Relaxed structures: R-3m As(0001) on Pnma ZrPtGe(001)

13 cells of As(0001) on 6 of ZrPtGe(001), with [7-5-20] along [100]; the film is strained by +1.5% and −1.6% in the plane and +0.7% along its normal. The learned potential PET-MAD placed the film on the substrate, for up to three pairs of terminations. DFT then relaxed up to 6 Å on each side of the interface, with the rest of the substrate held and the rest of the film rigid, and the same atoms of each slab alone.

The strained slab of R-3m As(0001) alone (As104), relaxed in r2SCAN+rVV10:
104
Lattice="0 13.3531 0 -11.9323 -6.6766 0 0 0 25.6" pbc="T T F"
As -11.738 -4.652 6.753
As -8.984 -2.084 6.753
As -2.559 -0.543 6.753
As -6.23 0.484 6.753
As -9.902 1.511 6.753
As -3.477 3.051 6.753
As -7.148 4.079 6.753
As -10.82 5.106 6.753
As -0.723 5.619 6.753
As -4.395 6.647 6.753
As -8.066 7.674 6.753
As -1.641 9.214 6.753
As -5.312 10.242 6.753
As -7.446 -3.616 8.048
As -11.118 -2.589 8.048
As -4.693 -1.048 8.048
As -8.364 -0.021 8.048
As -1.939 1.52 8.048
As -5.611 2.547 8.048
As -9.282 3.574 8.048
As -2.857 5.115 8.048
As -6.528 6.142 8.048
As -10.2 7.169 8.048
As -0.103 7.683 8.048
As -3.775 8.71 8.048
As -1.021 11.278 8.048
As -9.554 -4.109 10.366
As -6.8 -1.541 10.366
As -10.472 -0.513 10.366
As -0.375 0 10.366
As -4.046 1.027 10.366
As -7.718 2.055 10.366
As -11.389 3.082 10.366
As -1.293 3.595 10.366
As -4.964 4.622 10.366
As -8.636 5.65 10.366
As -2.211 7.19 10.366
As -5.882 8.218 10.366
As -3.129 10.785 10.366
As -11.685 -4.611 11.645
As -8.931 -2.043 11.645
As -2.506 -0.503 11.645
As -6.178 0.525 11.645
As -9.849 1.552 11.645
As -3.424 3.093 11.645
As -7.096 4.12 11.645
As -10.767 5.147 11.645
As -0.67 5.66 11.645
As -4.342 6.688 11.645
As -8.014 7.715 11.645
As -1.588 9.256 11.645
As -5.26 10.283 11.645
As -7.404 -3.589 13.96
As -11.076 -2.562 13.96
As -4.651 -1.021 13.96
As -8.322 0.006 13.96
As -1.897 1.547 13.96
As -5.569 2.574 13.96
As -9.24 3.601 13.96
As -2.815 5.142 13.96
As -6.487 6.169 13.96
As -10.158 7.196 13.96
As -0.061 7.71 13.96
As -3.733 8.737 13.96
As -0.979 11.305 13.96
As -9.537 -4.094 15.237
As -6.784 -1.526 15.237
As -10.455 -0.499 15.237
As -0.359 0.015 15.237
As -4.03 1.042 15.237
As -7.702 2.069 15.237
As -11.373 3.096 15.237
As -1.276 3.61 15.237
As -4.948 4.637 15.237
As -8.62 5.664 15.237
As -2.194 7.205 15.237
As -5.866 8.232 15.237
As -3.112 10.8 15.237
As -11.64 -4.573 17.554
As -8.886 -2.005 17.554
As -2.461 -0.465 17.554
As -6.132 0.563 17.554
As -9.804 1.59 17.554
As -3.379 3.13 17.554
As -7.05 4.158 17.554
As -10.722 5.185 17.554
As -0.625 5.698 17.554
As -4.297 6.726 17.554
As -7.968 7.753 17.554
As -1.543 9.293 17.554
As -5.215 10.321 17.554
As -7.348 -3.537 18.847
As -11.02 -2.51 18.847
As -4.595 -0.969 18.847
As -8.266 0.058 18.847
As -1.841 1.599 18.847
As -5.513 2.626 18.847
As -9.184 3.653 18.847
As -2.759 5.194 18.847
As -6.43 6.221 18.847
As -10.102 7.248 18.847
As -0.005 7.762 18.847
As -3.677 8.789 18.847
As -0.923 11.357 18.847

The interface (As104Ge36Pt36Zr36), relaxed in r2SCAN+rVV10:
212
Lattice="0 13.3531 0 -11.9323 -6.6766 0 0 0 38.4" pbc="T T F"
Ge -10.94 -5.063 6.765
Ge -10.94 1.614 6.765
Ge -6.962 1.614 6.765
Ge -2.985 1.614 6.765
Ge -6.962 8.29 6.765
Ge -2.985 8.29 6.765
Zr -8.955 -3.317 7.417
Zr -8.955 3.359 7.417
Zr -4.978 3.359 7.417
Zr -1 3.359 7.417
Zr -4.978 10.036 7.417
Zr -1 10.036 7.417
Zr -8.952 0.261 8.206
Zr -4.975 0.261 8.206
Zr -0.997 0.261 8.206
Zr -8.952 6.937 8.206
Zr -4.975 6.937 8.206
Zr -0.997 6.937 8.206
Ge -10.941 -1.652 8.499
Ge -6.964 -1.652 8.499
Ge -2.986 -1.652 8.499
Ge -10.941 5.024 8.499
Ge -6.964 5.024 8.499
Ge -2.986 5.024 8.499
Pt -10.938 -4.297 9.281
Pt -10.938 2.379 9.281
Pt -6.96 2.379 9.281
Pt -2.983 2.379 9.281
Pt -6.96 9.056 9.281
Pt -2.983 9.056 9.281
Pt -8.949 -2.351 10.137
Pt -4.972 -2.351 10.137
Pt -8.949 4.326 10.137
Pt -4.972 4.326 10.137
Pt -0.994 4.326 10.137
Pt -0.994 11.002 10.137
Ge -8.949 -4.997 10.606
Ge -8.949 1.68 10.606
Ge -4.972 1.68 10.606
Ge -0.994 1.68 10.606
Ge -4.972 8.357 10.606
Ge -0.994 8.357 10.606
Zr -10.939 -0.235 11.011
Zr -6.962 -0.235 11.011
Zr -2.984 -0.235 11.011
Zr -10.939 6.441 11.011
Zr -6.962 6.441 11.011
Zr -2.984 6.441 11.011
Zr -10.938 -3.52 12.097
Zr -6.96 -3.52 12.097
Zr -10.938 3.157 12.097
Zr -6.96 3.157 12.097
Zr -2.983 3.157 12.097
Zr -2.983 9.834 12.097
Ge -8.946 -1.619 12.557
Ge -4.972 -1.615 12.563
Ge -8.96 5.055 12.57
Ge -4.974 5.066 12.559
Ge -0.993 5.053 12.563
Ge -0.99 11.743 12.567
Pt -8.925 0.929 13.015
Pt -4.948 0.932 13.011
Pt -0.982 0.943 13.001
Pt -8.986 7.617 12.994
Pt -4.987 7.609 12.995
Pt -1.009 7.621 13.009
Pt -10.942 -0.989 14.009
Pt -6.963 -1.021 14.046
Pt -10.937 5.69 14.044
Pt -6.979 5.662 14.033
Pt -2.977 5.666 14.014
Pt -2.974 -1.01 14.05
Ge -10.939 1.585 14.331
Ge -6.992 8.24 14.332
Ge -10.949 -5.085 14.424
Ge -6.942 1.555 14.399
Ge -2.953 1.584 14.406
Ge -2.99 8.223 14.377
Zr -5.007 3.477 14.822
Zr -4.915 10.148 14.833
Zr -8.981 -3.159 14.867
Zr -8.909 3.487 14.886
Zr -1.014 3.489 14.885
Zr -0.967 10.198 14.873
Zr -8.964 0.249 16.017
Zr -4.895 0.251 16.016
Zr -5.019 6.861 15.974
Zr -0.963 0.223 16.093
Zr -0.976 6.945 16.078
Zr -8.963 6.95 16.081
Ge -10.947 -1.646 16.449
Ge -6.828 -1.608 16.5
Ge -10.846 4.984 16.483
Ge -3.003 5.032 16.451
Ge -7.059 5.057 16.531
Ge -2.962 11.689 16.526
Pt -6.986 9.075 16.603
Pt -10.923 2.244 16.688
Pt -2.805 8.981 16.704
Pt -10.896 -4.299 16.789
Pt -6.976 2.134 16.825
Pt -3.02 2.27 16.805
Pt -5.008 4.201 17.416
Pt -8.887 -2.333 17.53
Pt -4.917 -2.646 17.621
Pt -1.016 4.261 17.584
Pt -0.929 10.861 17.672
Pt -8.936 4.018 17.765
As -5.233 8.301 18.359
As -0.787 -0.355 18.813
As -1.603 7.96 18.914
As -10.316 2.479 19.042
As -8.757 6.836 18.959
As -6.937 0.908 19.079
As -3.364 1.717 19.213
As -11.387 -4.128 19.273
As -10.431 -0.786 19.568
As -7.841 -2.933 19.656
As -5.748 4.329 19.67
As -1.991 4.866 19.828
As -4.104 -2.227 19.913
As -0.56 9.908 19.932
As -8.159 4.696 20.075
As -7.057 8.19 20.224
As -10.849 6.971 20.346
As -3.677 8.079 20.311
As -2.659 -0.323 20.456
As -6.201 -1.216 20.598
As -8.996 1.008 20.574
As -5.415 2.113 20.696
As -1.667 2.695 20.822
As -9.941 -2.781 20.942
As -0.562 6.473 20.949
As -4.069 5.648 20.969
As -9.152 -4.831 23.138
As -11.918 -2.21 23.101
As -8.24 -1.223 23.128
As -4.564 -0.193 23.137
As -7.31 2.382 23.14
As -3.603 3.389 23.107
As -10.065 4.932 23.127
As -6.388 5.964 23.144
As -2.689 6.989 23.147
As -5.484 9.566 23.121
As -1.813 10.591 23.13
As -0.88 0.824 23.152
As -10.977 1.36 23.15
As -11.28 -4.315 24.427
As -7.609 -3.288 24.427
As -10.363 -0.72 24.427
As -6.691 0.307 24.427
As -3.02 1.334 24.427
As -9.445 2.875 24.427
As -5.773 3.902 24.427
As -2.102 4.929 24.427
As -8.527 6.47 24.427
As -4.855 7.497 24.427
As -1.184 8.524 24.427
As -3.937 11.092 24.427
As -0.266 12.12 24.427
As -9.754 -2.769 26.741
As -6.082 -1.742 26.741
As -2.41 -0.715 26.741
As -8.836 0.826 26.741
As -5.164 1.853 26.741
As -1.493 2.88 26.741
As -11.589 3.394 26.741
As -7.918 4.421 26.741
As -4.246 5.448 26.741
As -0.575 6.475 26.741
As -10.671 6.989 26.741
As -7 8.016 26.741
As -3.328 9.043 26.741
As -9.133 -4.832 28.018
As -11.886 -2.264 28.018
As -8.215 -1.237 28.018
As -4.543 -0.21 28.018
As -0.872 0.817 28.018
As -10.969 1.331 28.018
As -7.297 2.358 28.018
As -3.626 3.385 28.018
As -10.051 4.926 28.018
As -6.379 5.953 28.018
As -2.708 6.98 28.018
As -5.461 9.548 28.018
As -1.79 10.575 28.018
As -11.235 -4.353 30.336
As -7.564 -3.326 30.336
As -10.317 -0.758 30.336
As -6.646 0.269 30.336
As -2.974 1.296 30.336
As -9.399 2.837 30.336
As -5.728 3.864 30.336
As -2.057 4.891 30.336
As -8.482 6.432 30.336
As -4.81 7.459 30.336
As -1.139 8.486 30.336
As -3.892 11.054 30.336
As -0.221 12.082 30.336
As -9.697 -2.821 31.628
As -6.026 -1.794 31.628
As -2.354 -0.767 31.628
As -8.78 0.774 31.628
As -5.108 1.801 31.628
As -1.437 2.828 31.628
As -11.533 3.342 31.628
As -7.862 4.369 31.628
As -4.19 5.396 31.628
As -0.519 6.423 31.628
As -10.615 6.937 31.628
As -6.944 7.964 31.628
As -3.272 8.991 31.628

The interface (As104Ge36Pt36Zr36), relaxed in r2SCAN+rVV10:
212
Lattice="0 13.3531 0 -11.9323 -6.6766 0 0 0 38.4" pbc="T T F"
Pt -8.949 0.665 6.725
Pt -4.971 0.665 6.725
Pt -0.994 0.665 6.725
Pt -8.949 7.341 6.725
Pt -4.971 7.341 6.725
Pt -0.994 7.341 6.725
Ge -10.938 -4.828 7.331
Ge -10.938 1.848 7.331
Ge -6.961 1.848 7.331
Ge -2.983 1.848 7.331
Ge -6.961 8.525 7.331
Ge -2.983 8.525 7.331
Pt -10.937 -1.093 7.528
Pt -6.96 -1.093 7.528
Pt -2.982 -1.093 7.528
Pt -10.937 5.584 7.528
Pt -6.96 5.584 7.528
Pt -2.982 5.584 7.528
Zr -8.948 -3.082 8.112
Zr -8.948 3.595 8.112
Zr -4.971 3.595 8.112
Zr -0.993 3.595 8.112
Zr -4.971 10.271 8.112
Zr -0.993 10.271 8.112
Zr -8.951 0.109 9.265
Zr -4.974 0.109 9.265
Zr -0.996 0.109 9.265
Zr -8.951 6.786 9.265
Zr -4.974 6.786 9.265
Zr -0.996 6.786 9.265
Ge -10.938 -1.86 9.835
Ge -6.96 -1.86 9.835
Ge -10.938 4.817 9.835
Ge -6.96 4.817 9.835
Ge -2.983 4.817 9.835
Ge -2.983 11.493 9.835
Pt -10.934 -4.458 9.97
Pt -10.934 2.219 9.97
Pt -6.957 2.219 9.97
Pt -2.979 2.219 9.97
Pt -6.957 8.895 9.97
Pt -2.979 8.895 9.97
Pt -8.947 -2.408 11.167
Pt -4.97 -2.409 11.167
Pt -8.947 4.268 11.167
Pt -4.97 4.268 11.167
Pt -0.992 4.268 11.167
Pt -0.992 10.945 11.167
Ge -8.948 -4.951 11.554
Ge -8.948 1.726 11.554
Ge -4.97 1.726 11.554
Ge -0.993 1.726 11.554
Ge -4.97 8.402 11.554
Ge -0.993 8.402 11.554
Zr -10.944 -0.175 12.044
Zr -6.956 -0.179 12.044
Zr -2.99 -0.185 12.047
Zr -10.927 6.491 12.044
Zr -6.95 6.493 12.078
Zr -2.995 6.497 12.069
Zr -10.946 -3.591 13.12
Zr -6.965 -3.611 13.146
Zr -10.935 3.088 13.137
Zr -2.98 3.097 13.137
Zr -2.986 9.748 13.143
Zr -6.947 3.086 13.157
Ge -8.952 -1.675 13.528
Ge -1.016 5.024 13.548
Ge -4.983 -1.705 13.568
Ge -8.908 4.995 13.581
Ge -4.964 5.015 13.589
Ge -1.002 11.668 13.554
Pt -8.953 0.986 13.986
Pt -4.98 0.981 13.989
Pt -1.001 0.967 13.953
Pt -8.957 7.635 13.989
Pt -4.975 7.649 14.021
Pt -1.001 7.663 13.978
Pt -10.934 -0.963 14.831
Pt -6.97 -0.988 14.841
Pt -3.002 -0.989 14.845
Pt -10.933 5.703 14.816
Pt -2.979 5.734 14.948
Pt -6.935 5.703 14.975
Ge -2.97 1.564 15.544
Ge -10.976 -5.072 15.563
Ge -10.945 1.579 15.555
Ge -6.974 1.564 15.565
Ge -6.972 8.233 15.605
Ge -2.969 8.27 15.601
Zr -8.969 -3.179 15.837
Zr -1.005 3.518 15.84
Zr -0.987 10.194 15.93
Zr -8.99 3.511 15.983
Zr -4.907 3.513 15.977
Zr -4.995 10.154 16
Zr -1.012 0.013 16.733
Zr -0.914 6.732 16.846
Zr -9.03 6.786 16.835
Zr -8.97 -0.02 16.9
Zr -5.006 0.019 16.856
Zr -4.865 6.759 17.043
Ge -6.997 -1.85 17.217
Ge -10.963 -1.889 17.262
Ge -6.934 4.66 17.309
Ge -10.961 4.884 17.32
Ge -2.994 11.546 17.28
Ge -2.927 4.658 17.402
As -8.723 2.183 18.444
As -4.928 2.226 18.435
As -5.731 9.409 18.895
As -7.425 6.257 19.035
As -2.602 6.749 19
As -9.709 -5.143 19.377
As -1.373 0.63 19.419
As -8.694 -1.15 19.494
As -11.716 1.031 19.537
As -4.938 -0.547 19.584
As -0.252 4.199 19.647
As -2.219 10.274 19.658
As -10.78 4.713 19.83
As -5.354 7.139 19.837
As -6.835 2.415 19.956
As -2.595 4.592 20.153
As -7.942 -3.486 20.277
As -3.539 1.397 20.364
As -9.993 2.519 20.57
As -4.449 10.643 20.686
As -11.752 -4.59 20.787
As -6.962 0.089 20.916
As -9.191 6.245 20.901
As -10.834 -0.857 20.975
As -1.711 8.243 20.999
As -0.961 11.975 20.964
As -10.186 -3.046 23.145
As -6.523 -2.024 23.137
As -9.273 0.551 23.144
As -1.929 2.603 23.145
As -8.36 4.146 23.149
As -4.677 5.172 23.128
As -1.011 6.197 23.102
As -11.081 6.706 23.127
As -7.437 7.745 23.148
As -0.127 9.762 23.102
As -2.865 -0.967 23.154
As -5.602 1.576 23.158
As -3.778 8.745 23.161
As -9.573 -5.113 24.428
As -8.656 -1.518 24.428
As -4.984 -0.491 24.428
As -1.313 0.536 24.428
As -11.409 1.05 24.428
As -7.738 2.077 24.428
As -4.066 3.104 24.428
As -0.395 4.131 24.428
As -10.491 4.645 24.428
As -6.82 5.672 24.428
As -3.148 6.699 24.428
As -5.902 9.267 24.428
As -2.23 10.294 24.428
As -11.718 -4.595 26.743
As -8.046 -3.568 26.743
As -10.8 -1 26.743
As -7.129 0.028 26.743
As -3.457 1.055 26.743
As -9.882 2.595 26.743
As -6.211 3.623 26.743
As -2.539 4.65 26.743
As -8.964 6.191 26.743
As -5.293 7.218 26.743
As -1.621 8.245 26.743
As -4.375 10.813 26.743
As -0.704 11.84 26.743
As -10.18 -3.063 28.02
As -6.508 -2.035 28.02
As -2.836 -1.008 28.02
As -9.262 0.533 28.02
As -5.59 1.56 28.02
As -1.919 2.587 28.02
As -8.344 4.128 28.02
As -4.672 5.155 28.02
As -1.001 6.182 28.02
As -11.097 6.696 28.02
As -7.426 7.723 28.02
As -3.754 8.75 28.02
As -0.083 9.777 28.02
As -9.528 -5.151 30.337
As -8.61 -1.556 30.337
As -4.939 -0.529 30.337
As -1.267 0.498 30.337
As -11.364 1.012 30.337
As -7.692 2.039 30.337
As -4.021 3.066 30.337
As -0.35 4.093 30.337
As -10.446 4.607 30.337
As -6.775 5.634 30.337
As -3.103 6.661 30.337
As -5.857 9.229 30.337
As -2.185 10.256 30.337
As -11.662 -4.647 31.63
As -7.99 -3.619 31.63
As -10.744 -1.052 31.63
As -7.073 -0.024 31.63
As -3.401 1.003 31.63
As -9.826 2.544 31.63
As -6.155 3.571 31.63
As -2.483 4.598 31.63
As -8.908 6.139 31.63
As -5.237 7.166 31.63
As -1.565 8.193 31.63
As -4.319 10.761 31.63
As -0.647 11.788 31.63
